Relaxed structures from a DFT study of these cases:
- an O vacancy with added N near the interface of amorphous HfO2 on amorphous In3GaZn2O8
- an O vacancy near the interface of amorphous HfO2 on amorphous In3GaZn2O8

They can include metastable forms and reference structures, such as a clean host or a free molecule. Learned potentials proposed many of the starting structures, and made any amorphous part.

A periodic cell (Ga10Hf40In30NO159Zn20, net moment 1 μB), relaxed in HSE06:
260
Lattice="11 0 0 0 11 0 0 0 26.6804" pbc="T T T"
O 4.299 5.793 0.33
In 1.694 9.264 0.304
O 5.14 10.898 0.431
Zn 6.038 1.648 0.698
O 3.462 8.297 0.695
Ga 0.804 4.113 0.75
O 10.449 5.412 0.913
In 9.671 1.863 1.036
O 0.296 7.851 1.142
O 6.976 5.202 1.441
Zn 6.816 7.237 1.415
O 7.518 9.859 1.354
O 8.759 7.359 1.556
In 9.623 9.4 1.784
In 1.969 1.018 1.919
O 0.562 2.616 1.898
O 0.724 10.282 1.91
O 1.875 5.122 1.97
In 4.814 9.539 1.983
Zn 5.564 3.934 2.061
In 3.617 6.544 2.114
In 8.83 5.273 2.377
Ga 0.68 6.514 2.412
O 9.287 0.402 2.533
O 3.499 2.272 2.481
O 6.311 2.16 2.634
Zn 7.301 0.31 2.657
O 5.362 7.635 2.731
O 9.15 3.233 2.832
O 3.139 10.471 2.905
O 2.079 7.436 3.224
Zn 2.958 3.869 3.338
O 4.586 5.04 3.361
O 5.742 10.606 3.619
Zn 4.339 1.024 3.737
O 10.452 5.995 3.654
In 1.546 9.336 3.7
O 10.244 9.11 3.885
Zn 7.672 2.554 3.963
In 10.964 3.393 4.039
O 0.62 1.346 4.347
O 7.886 5.636 4.277
In 9.932 0.134 4.558
In 5.758 6.503 4.61
In 9.212 7.41 4.684
O 1.792 4.042 4.818
O 7.959 0.664 4.911
O 7.241 8.069 4.868
O 3.478 1.286 5.448
In 6.59 9.876 5.404
O 7.061 3.106 5.717
O 9.784 3.725 5.689
O 3.806 6.891 5.654
O 1.835 9.284 5.745
Ga 8.073 4.676 5.895
In 1.534 1.175 6.245
In 2.581 5.281 6.274
O 6.28 5.509 6.362
O 4.725 9.679 6.4
O 10.652 0.028 6.542
Ga 3.332 8.445 6.515
O 9.877 7.928 6.567
Ga 4.231 0.405 6.873
In 7.612 1.422 6.934
Zn 5.489 3.591 6.898
Zn 0.311 9.166 6.982
O 7.454 10.361 7.228
O 5.552 1.555 7.393
O 3.809 4.242 7.52
O 8.771 5.32 7.503
O 0.995 5.521 7.525
In 10.555 3.978 7.691
O 2.721 0.311 7.898
O 0.834 2.26 7.926
Ga 9.127 7.057 7.959
O 9.055 2.292 8.08
Zn 6.359 6.055 8.176
O 2.803 8.098 8.252
In 10.299 0.571 8.57
O 7.513 7.57 8.75
O 6.32 4.074 8.821
O 0.477 9.757 8.873
Zn 1.457 6.726 9.01
In 7.02 9.677 9.115
O 10.385 7.019 9.306
Zn 5.402 1.308 9.4
Zn 2.128 1.932 9.354
In 2.625 9.794 9.507
In 4.301 4.461 9.563
O 4.983 10.38 9.594
O 7.268 1.22 9.742
In 8.004 3.339 9.751
O 10.017 4.224 9.803
O 5.26 6.415 9.836
O 9.036 10.03 9.751
O 3.981 2.45 9.895
O 2.657 5.649 10.262
Ga 10.498 8.794 10.268
O 10.418 1.192 10.52
O 2.311 0.441 10.734
O 1.309 8.012 10.719
Ga 9.781 5.896 10.788
In 6.996 7.052 10.988
In 3.769 7.18 11.133
O 1.642 2.956 11.191
O 7.992 5.259 11.17
O 6.625 9.069 11.172
In 8.521 0.57 11.258
O 9.144 7.652 11.341
In 10.602 3.021 11.58
O 3.546 9.139 11.561
Ga 5.141 10.122 11.553
Zn 0.754 0.373 11.839
O 8.504 2.694 11.768
In 3.554 1.911 11.923
O 4.038 4.058 12.114
In 2.025 4.775 12.111
O 10.798 9.678 12.091
O 5.412 0.875 12.239
O 10.864 5.223 12.171
O 5.398 6.744 12.55
In 1.32 8.316 12.786
Zn 8.036 4.203 12.903
O 8.062 10.693 13.036
In 9.118 8.789 13.091
O 10.824 1.507 13.153
O 2.59 6.586 13.18
Ga 4.969 5.09 13.272
O 2.613 0.997 13.561
O 5.2 9.848 13.679
O 6.386 4.091 13.807
O 10.697 7.486 13.864
O 1.232 3.929 13.955
Zn 5.869 8.043 13.984
O 7.728 7.747 14.115
Hf 6.358 0.411 14.21
Zn 3.37 10.361 14.329
O 9.189 4.596 14.414
Hf 10.969 5.576 14.37
Zn 9.787 0.728 14.692
Hf 1.189 2.028 14.677
O 2.228 8.765 14.66
O 4.314 5.297 15.008
O 5.211 1.923 15.103
Hf 3.133 6.992 15.342
O 8.074 0.466 15.39
O 0.491 10.95 15.395
Zn 8.288 6.713 15.577
O 10.444 2.44 15.652
O 4.891 7.973 15.679
Hf 5.814 3.898 15.775
O 1.486 5.911 15.819
O 2.464 2.363 16.225
O 10.008 5.95 16.25
O 5.869 10.761 16.187
O 3.126 10.707 16.29
O 7.477 2.816 16.392
Hf 9.256 3.86 16.426
O 6.941 5.455 16.388
Hf 1.374 9.735 16.669
Hf 4.339 1.205 16.843
O 7.639 7.939 17.07
Hf 5.812 8.934 17.204
Hf 7.782 0.925 17.314
O 4.642 3.401 17.344
O 2.487 7.824 17.27
O 10.799 8.293 17.38
O 0.152 4.118 17.585
Hf 0.65 6.419 17.637
O 9.466 10.689 17.665
Hf 2.033 3.32 17.898
O 9.26 2.09 18.215
O 8.643 4.663 18.205
O 5.936 1.273 18.316
Hf 7.083 6.021 18.349
Hf 9.043 8.813 18.341
O 5.311 7.391 18.438
O 4.5 9.896 18.536
O 7.222 10.029 18.532
O 1.295 10.674 18.473
O 3.364 1.885 18.678
O 2.188 5.186 18.712
O 0.907 2.144 19.112
Hf 10.495 0.573 19.209
O 5.985 4.803 19.328
Hf 5.23 2.995 19.438
Hf 10.069 3.683 19.41
Hf 3.623 8.148 19.392
O 10.698 5.885 19.498
O 8.356 7.191 19.492
O 1.512 7.73 19.756
O 10.018 9.491 20.001
Hf 5.901 10.704 20.035
Hf 2.499 0.683 20.092
O 6.834 2.438 20.475
Hf 1.535 5.785 20.631
O 4.516 1.041 20.728
O 9.835 1.944 20.665
O 8.725 4.511 20.702
O 3.626 6.566 20.665
O 2.722 9.722 20.748
O 5.081 9.039 20.916
O 0.636 0.195 20.997
O 0.479 3.997 21.029
Hf 9.317 6.346 21.124
O 4.293 3.689 21.152
Hf 0.713 9.082 21.189
O 7.325 10.647 21.405
O 2.294 1.93 21.722
Hf 7.49 3.506 21.94
O 0.114 6.984 21.879
Hf 0.296 2.146 22.069
O 8.043 7.598 22.081
Hf 4.374 5.486 22.241
O 6.399 5.207 22.362
O 2.248 5.627 22.538
Hf 3.908 9.14 22.596
Hf 8.227 9.501 22.645
Hf 4.136 2.157 22.655
O 1.972 8.557 22.822
O 10.242 9.395 22.8
O 4.174 0.048 23.126
O 8.849 5.362 23.056
O 6.203 2.354 23.192
O 8.953 2.604 23.168
O 4.796 7.354 23.263
O 0.596 0.691 23.727
O 4.058 4.043 23.662
O 0.446 3.259 23.8
Hf 7.235 6.563 23.764
Hf 1.343 6.869 23.822
O 7.24 8.622 24.219
O 8.627 10.877 24.248
Hf 7.586 1.662 24.508
Hf 9.744 4.204 24.508
O 3.246 1.865 24.602
Hf 10.533 10.237 24.7
O 3.792 9.194 24.825
O 6.161 0.211 24.901
O 10.898 5.935 24.892
O 5.735 5.783 24.994
O 2.802 6.282 25.035
Hf 4.119 0.114 25.261
Hf 1.161 1.918 25.269
O 7.994 3.496 25.327
O 0.616 8.518 25.257
O 8.368 6.225 25.476
Hf 3.866 4.311 25.645
Hf 4.462 7.372 25.581
Hf 7.209 9.793 26.024
O 10.838 0.575 26.193
O 10.59 3.156 26.175
O 9.26 9.121 26.152
O 2.143 3.541 26.284
Zn 6.86 4.744 26.26
Hf 9.97 7.105 26.362
O 2.389 0.293 26.486
O 6.075 8.214 26.551
N 7.873 1.379 26.673
O 5.265 3.29 26.673

A periodic cell (Ga10Hf40In30NO159Zn20, charge -1), relaxed in HSE06:
260
Lattice="11 0 0 0 11 0 0 0 26.6804" pbc="T T T"
O 5.281 3.294 -0.003
O 4.282 5.786 0.345
In 1.703 9.262 0.304
O 5.187 10.882 0.412
Zn 6.144 1.665 0.638
O 3.464 8.291 0.721
Ga 0.779 4.075 0.753
In 9.592 1.786 0.943
O 10.445 5.39 0.9
O 0.346 7.816 1.144
O 6.962 5.248 1.445
Zn 6.866 7.353 1.437
O 7.397 9.64 1.535
O 8.818 7.328 1.578
In 9.608 9.373 1.807
In 1.944 0.999 1.911
O 0.513 2.572 1.875
O 0.716 10.255 1.921
Zn 5.569 3.939 2.036
O 1.864 5.078 1.983
In 4.864 9.529 1.98
In 3.618 6.534 2.132
In 8.82 5.246 2.361
Ga 0.681 6.477 2.414
O 9.261 0.362 2.523
O 3.468 2.247 2.497
Zn 7.277 0.276 2.611
O 6.333 2.16 2.581
O 9.127 3.208 2.815
O 5.351 7.619 2.769
O 3.145 10.44 2.887
Zn 2.946 3.855 3.337
O 2.073 7.383 3.264
O 4.581 5.011 3.368
Zn 4.299 0.995 3.734
O 10.452 5.949 3.655
In 1.562 9.303 3.689
O 5.723 10.63 3.654
Zn 7.658 2.516 3.942
O 10.256 9.083 3.901
In 10.944 3.373 4.007
O 0.608 1.331 4.343
O 7.886 5.622 4.277
In 9.93 0.113 4.541
In 5.762 6.483 4.604
In 9.216 7.383 4.676
O 1.775 3.999 4.829
O 7.968 0.65 4.92
O 7.247 8.047 4.904
In 6.59 9.864 5.398
O 3.461 1.269 5.457
O 7.051 3.087 5.703
O 9.78 3.701 5.684
O 3.807 6.865 5.673
O 1.84 9.264 5.744
Ga 8.073 4.65 5.881
In 1.52 1.177 6.237
In 2.57 5.256 6.26
O 6.275 5.483 6.359
O 4.724 9.659 6.416
O 10.649 0.015 6.54
Ga 3.331 8.424 6.518
O 9.884 7.903 6.564
Ga 4.222 0.386 6.873
In 7.61 1.408 6.919
Zn 5.482 3.575 6.883
Zn 0.308 9.156 6.968
O 7.448 10.349 7.232
O 5.547 1.538 7.39
O 3.799 4.217 7.513
O 8.764 5.301 7.497
O 0.993 5.501 7.527
In 10.547 3.962 7.682
O 2.714 0.303 7.906
O 0.824 2.246 7.93
Ga 9.124 7.038 7.952
O 9.044 2.275 8.081
Zn 6.361 6.037 8.169
O 2.802 8.083 8.26
In 10.293 0.554 8.567
O 6.315 4.058 8.821
O 7.511 7.551 8.75
O 0.47 9.74 8.871
Zn 1.452 6.712 9.004
In 7.014 9.662 9.112
Zn 2.127 1.913 9.349
O 10.379 7.001 9.304
Zn 5.398 1.296 9.392
In 4.295 4.447 9.55
In 2.619 9.783 9.505
O 4.981 10.369 9.599
O 7.26 1.21 9.755
In 7.998 3.32 9.752
O 10.009 4.208 9.801
O 5.256 6.4 9.831
O 9.029 10.016 9.753
O 3.977 2.437 9.897
O 2.653 5.632 10.259
Ga 10.492 8.778 10.264
O 10.412 1.177 10.519
O 2.305 0.426 10.738
O 1.302 7.995 10.718
Ga 9.775 5.879 10.785
In 6.99 7.036 10.985
In 3.763 7.166 11.127
O 1.637 2.942 11.188
O 7.986 5.244 11.173
O 6.621 9.054 11.171
In 8.517 0.555 11.262
O 9.139 7.637 11.34
In 10.597 3.006 11.581
O 3.544 9.124 11.557
Ga 5.138 10.11 11.556
Zn 0.747 0.362 11.842
O 8.5 2.681 11.773
In 3.549 1.899 11.923
O 4.032 4.044 12.12
In 2.02 4.761 12.11
O 10.792 9.665 12.088
O 5.406 0.864 12.243
O 10.859 5.208 12.169
O 5.391 6.732 12.548
In 1.316 8.304 12.783
Zn 8.033 4.189 12.909
O 8.058 10.678 13.04
In 9.113 8.774 13.089
O 10.821 1.494 13.155
O 2.583 6.571 13.173
Ga 4.962 5.08 13.276
O 2.611 0.989 13.563
O 5.199 9.839 13.679
O 6.38 4.084 13.811
O 10.693 7.473 13.86
O 1.226 3.914 13.954
Zn 5.863 8.03 13.986
O 7.723 7.73 14.111
Hf 6.351 0.406 14.219
Zn 3.369 10.355 14.334
O 9.189 4.578 14.418
Hf 10.965 5.563 14.372
O 2.23 8.758 14.644
Zn 9.786 0.718 14.7
Hf 1.188 2.014 14.686
O 4.308 5.293 15.011
O 5.207 1.918 15.109
Hf 3.122 6.99 15.343
O 8.068 0.465 15.393
O 0.489 10.938 15.395
Zn 8.286 6.709 15.584
O 10.444 2.43 15.658
O 4.885 7.966 15.68
Hf 5.811 3.896 15.785
O 1.48 5.898 15.817
O 2.458 2.359 16.233
O 10.005 5.942 16.248
O 5.861 10.758 16.188
O 3.121 10.707 16.288
O 7.476 2.815 16.395
Hf 9.26 3.852 16.44
O 6.934 5.456 16.39
Hf 1.373 9.73 16.686
Hf 4.338 1.201 16.859
O 7.638 7.939 17.069
O 2.466 7.824 17.247
Hf 5.807 8.93 17.206
Hf 7.784 0.926 17.322
O 4.639 3.392 17.345
O 10.79 8.29 17.384
O 0.15 4.116 17.592
Hf 0.649 6.416 17.645
O 9.465 10.694 17.672
Hf 2.034 3.32 17.909
O 9.259 2.098 18.214
O 8.639 4.667 18.209
O 5.946 1.277 18.329
Hf 7.085 6.026 18.354
O 5.309 7.399 18.443
Hf 9.04 8.816 18.351
O 4.496 9.901 18.528
O 7.218 10.027 18.524
O 1.294 10.676 18.474
O 3.368 1.883 18.687
O 2.189 5.189 18.711
O 0.913 2.143 19.117
Hf 10.499 0.579 19.217
O 5.964 4.818 19.309
Hf 10.06 3.693 19.43
Hf 3.635 8.157 19.427
Hf 5.24 3.003 19.462
O 10.698 5.891 19.499
O 8.352 7.199 19.497
O 1.526 7.735 19.757
O 10.024 9.496 19.999
Hf 5.896 10.701 20.036
Hf 2.502 0.696 20.116
O 6.845 2.487 20.498
Hf 1.536 5.79 20.642
O 4.529 1.05 20.735
O 9.839 1.949 20.664
O 8.722 4.524 20.718
O 3.633 6.567 20.679
O 2.72 9.732 20.756
O 5.068 9.036 20.91
O 0.635 0.199 21.002
O 0.482 4.001 21.029
Hf 9.307 6.36 21.149
O 4.302 3.7 21.167
Hf 0.713 9.084 21.201
O 7.323 10.648 21.383
O 2.299 1.94 21.732
O 0.119 6.986 21.872
Hf 7.496 3.526 21.999
Hf 0.294 2.149 22.086
O 8.038 7.626 22.085
Hf 4.385 5.498 22.269
O 6.405 5.234 22.379
O 2.249 5.632 22.542
Hf 3.906 9.141 22.617
Hf 4.161 2.165 22.675
Hf 8.232 9.533 22.66
O 1.976 8.553 22.826
O 10.256 9.383 22.799
O 4.15 0.049 23.119
O 8.852 5.399 23.065
O 6.209 2.369 23.212
O 8.996 2.624 23.178
O 4.83 7.376 23.266
O 0.616 0.689 23.723
O 4.058 4.052 23.674
O 0.484 3.266 23.8
Hf 7.232 6.626 23.792
Hf 1.352 6.868 23.843
O 7.286 8.683 24.246
O 8.685 10.928 24.191
Hf 9.756 4.209 24.499
Hf 7.609 1.665 24.587
O 3.272 1.869 24.618
Hf 10.538 10.249 24.702
O 6.152 0.206 24.838
O 3.771 9.191 24.831
O 10.905 5.938 24.901
O 5.733 5.802 25.008
O 2.814 6.289 25.034
Hf 4.144 0.107 25.265
Hf 1.186 1.92 25.264
O 7.99 3.576 25.276
O 0.601 8.511 25.263
O 8.366 6.304 25.488
Hf 4.481 7.391 25.623
Hf 3.874 4.314 25.66
Hf 7.242 9.93 26.13
O 10.895 0.565 26.189
O 10.576 3.13 26.153
O 9.277 9.175 26.235
O 2.142 3.542 26.292
Zn 6.886 4.795 26.265
Hf 9.987 7.118 26.374
O 2.418 0.284 26.504
O 6.068 8.243 26.547
N 7.874 1.061 26.613

A periodic cell (Ga10Hf40In30O160Zn20), relaxed in r2SCAN:
260
Lattice="11 0 0 0 11 0 0 0 26.6804" pbc="T T T"
In 1.657 9.226 0.248
O 4.33 5.724 0.269
O 4.4 0.12 0.616
O 3.438 8.258 0.646
Ga 0.836 4.103 0.754
O 10.458 5.373 0.908
O 0.363 7.768 1.08
Zn 4.851 1.919 1.162
In 9.538 2.137 1.228
O 7.46 9.889 1.23
O 6.98 5.311 1.393
Zn 6.835 7.383 1.441
O 8.79 7.428 1.501
In 9.597 9.474 1.737
O 0.647 10.298 1.777
O 0.485 2.727 2.001
O 1.936 5.08 1.97
In 4.651 9.55 1.989
In 3.658 6.501 2.051
Zn 7.189 0.361 2.44
O 6.433 2.249 2.383
Zn 5.906 4.112 2.42
In 8.832 5.397 2.359
Ga 0.73 6.484 2.397
O 9.195 0.49 2.52
In 1.655 1.017 2.464
O 3.44 2.186 2.555
O 5.338 7.667 2.724
O 9.02 3.342 2.896
O 2.989 10.41 3.133
O 2.129 7.364 3.245
Zn 3.007 3.875 3.397
O 4.605 5.052 3.44
O 5.706 10.678 3.534
O 10.506 5.949 3.667
Zn 4.217 0.871 3.893
O 10.246 9.126 3.862
In 1.477 9.174 3.895
Zn 7.605 2.472 4.002
In 10.921 3.623 4.086
O 0.579 1.422 4.329
O 7.867 5.7 4.268
In 9.882 0.15 4.593
In 5.724 6.617 4.671
In 9.192 7.451 4.714
O 1.83 3.991 4.89
O 7.214 8.149 4.86
O 7.912 0.718 4.954
In 6.579 9.971 5.398
O 3.453 1.422 5.515
O 7 3.138 5.712
O 9.732 3.776 5.743
O 3.841 6.93 5.763
Ga 8.024 4.717 5.898
O 1.834 9.12 5.944
In 1.493 1.383 6.283
In 2.59 5.31 6.315
O 6.261 5.531 6.375
O 4.7 9.76 6.419
O 10.687 0.111 6.568
O 9.825 8.038 6.593
Ga 3.397 8.447 6.692
Ga 4.198 0.478 6.925
Zn 5.441 3.617 6.891
In 7.588 1.477 7
Zn 0.272 9.226 7.058
O 7.464 10.398 7.252
O 5.527 1.601 7.455
O 8.714 5.399 7.527
O 0.955 5.633 7.503
O 3.771 4.215 7.569
In 10.511 4.077 7.742
O 2.666 0.419 7.911
O 0.811 2.384 8
Ga 9.082 7.146 7.978
O 9.043 2.366 8.131
Zn 6.434 6.053 8.188
O 2.997 8.108 8.512
In 10.291 0.624 8.604
O 6.33 4.061 8.816
O 7.488 7.634 8.796
O 0.512 9.791 8.938
Zn 1.369 6.729 9.046
In 7.01 9.743 9.145
O 10.349 7.071 9.314
Zn 2.088 2.076 9.43
Zn 5.394 1.334 9.457
In 2.621 9.979 9.504
In 4.341 4.456 9.604
O 4.887 10.414 9.645
O 7.259 1.177 9.742
In 8.002 3.377 9.8
O 5.328 6.395 9.803
O 9.061 10.057 9.776
O 3.975 2.458 9.945
O 10.025 4.288 9.854
O 2.666 5.663 10.217
Ga 10.502 8.818 10.315
O 10.43 1.254 10.553
In 3.741 7.399 10.653
O 2.297 0.542 10.801
Ga 9.778 5.955 10.824
O 1.268 7.92 10.77
In 6.981 7.104 11.063
O 1.645 3.03 11.23
O 7.981 5.296 11.195
O 6.568 9.119 11.174
In 8.535 0.593 11.279
O 9.138 7.699 11.382
In 10.606 3.083 11.647
O 3.456 9.164 11.647
Ga 5.081 10.146 11.613
O 8.491 2.715 11.807
Zn 0.741 0.401 11.867
In 3.565 1.96 11.991
O 4.053 4.099 12.112
In 2.052 4.875 12.094
O 10.83 9.705 12.116
O 10.875 5.29 12.203
O 5.427 0.903 12.27
O 5.263 6.838 12.501
In 1.399 8.371 12.813
Zn 8.096 4.273 12.92
O 8.047 10.681 13.034
O 10.82 1.517 13.182
Ga 5.002 5.167 13.223
In 9.144 8.812 13.155
O 2.297 6.508 13.446
O 2.642 1.006 13.631
O 5.189 9.853 13.685
O 6.42 4.159 13.766
O 1.236 3.923 13.961
O 10.712 7.589 13.959
O 7.688 7.671 14.03
Zn 5.828 8.033 13.985
Hf 6.384 0.39 14.207
O 9.274 4.658 14.397
Hf 0.095 5.669 14.384
Zn 3.397 10.374 14.402
Zn 9.819 0.708 14.7
Hf 1.201 2.06 14.689
O 2.268 8.783 14.749
O 4.365 5.305 14.993
O 5.245 1.939 15.063
O 8.129 0.342 15.392
Hf 3.163 6.952 15.369
O 0.54 10.967 15.398
Zn 8.329 6.696 15.506
O 10.434 2.402 15.688
Hf 5.864 3.893 15.721
O 4.913 7.986 15.706
O 1.558 5.845 15.933
O 2.509 2.371 16.227
O 5.864 10.744 16.173
O 7.54 2.772 16.312
O 10.053 5.967 16.268
Hf 9.283 3.886 16.371
O 7.038 5.405 16.358
O 3.181 10.69 16.389
Hf 1.377 9.73 16.651
Hf 4.385 1.229 16.803
O 7.68 7.911 17.023
Hf 5.881 8.929 17.237
Hf 7.867 0.893 17.286
O 4.722 3.417 17.34
O 2.574 7.796 17.324
O 10.875 8.262 17.321
O 0.165 4.073 17.582
O 9.604 10.652 17.626
Hf 0.649 6.375 17.671
Hf 2.029 3.266 17.917
O 8.675 4.593 18.19
O 5.987 1.272 18.261
O 9.241 1.999 18.312
Hf 7.13 5.973 18.326
Hf 9.113 8.781 18.272
O 5.35 7.278 18.376
O 7.32 10.045 18.446
O 1.404 10.578 18.513
O 3.406 1.848 18.672
O 2.24 5.132 18.717
O 4.693 9.755 18.77
O 0.898 2.054 19.082
Hf 3.564 8.023 19.177
Hf 10.519 0.471 19.279
Hf 5.244 2.968 19.392
Hf 10.098 3.604 19.393
O 6.123 4.724 19.411
O 8.409 7.143 19.434
O 10.714 5.808 19.498
O 1.502 7.647 19.713
O 10.175 9.351 19.894
Hf 2.624 0.537 20.06
Hf 6.229 10.942 20.084
O 6.822 2.199 20.462
Hf 1.575 5.705 20.618
O 3.713 6.58 20.587
O 4.573 0.999 20.74
O 9.897 1.898 20.725
O 8.752 4.427 20.694
O 2.983 9.552 20.743
O 0.76 0.066 20.999
O 0.556 3.942 20.991
O 8.001 10.783 20.956
O 4.305 3.652 21.088
Hf 9.35 6.286 21.106
Hf 0.784 8.975 21.162
O 5.859 9.534 21.623
O 2.347 1.854 21.663
Hf 7.518 3.381 21.878
O 0.165 6.908 21.869
Hf 0.38 2.099 22.043
O 8.01 7.499 22.001
Hf 4.439 5.47 22.155
O 6.456 5.07 22.366
Hf 7.931 9.468 22.405
O 2.334 5.582 22.488
Hf 4.136 2.145 22.629
Hf 4.061 9.165 22.631
O 10.091 9.263 22.636
O 2.012 8.553 22.835
O 8.945 5.322 23.024
O 4.183 0.102 23.197
O 6.223 2.211 23.164
O 8.871 2.611 23.234
O 4.802 7.289 23.186
O 0.443 0.661 23.642
O 4.117 4.027 23.59
Hf 7.299 6.468 23.736
O 0.403 3.23 23.775
Hf 1.377 6.821 23.78
O 8.451 10.752 24.039
O 7.141 8.487 24.168
Hf 10.478 10.047 24.407
Hf 7.56 1.633 24.542
O 3.148 1.925 24.576
Hf 9.678 4.195 24.567
O 3.929 9.185 24.78
O 10.991 5.814 24.897
O 5.802 5.76 24.966
O 2.837 6.257 24.994
O 0.562 8.385 25.143
Hf 1.072 1.892 25.213
Hf 3.973 0.151 25.285
O 6.175 0.302 25.33
O 8.471 6.062 25.424
O 7.993 3.356 25.524
Hf 4.527 7.329 25.532
Hf 3.8 4.268 25.557
O 1.928 0.056 25.887
Hf 7.322 9.678 25.875
O 10.304 0.499 26.003
O 9.283 9.005 25.983
O 10.592 3.069 26.214
O 8.89 0.863 26.288
O 2.114 3.468 26.279
Zn 6.713 4.606 26.298
Hf 10.051 7.059 26.289
O 5.207 3.159 26.415
O 6.052 8.241 26.548
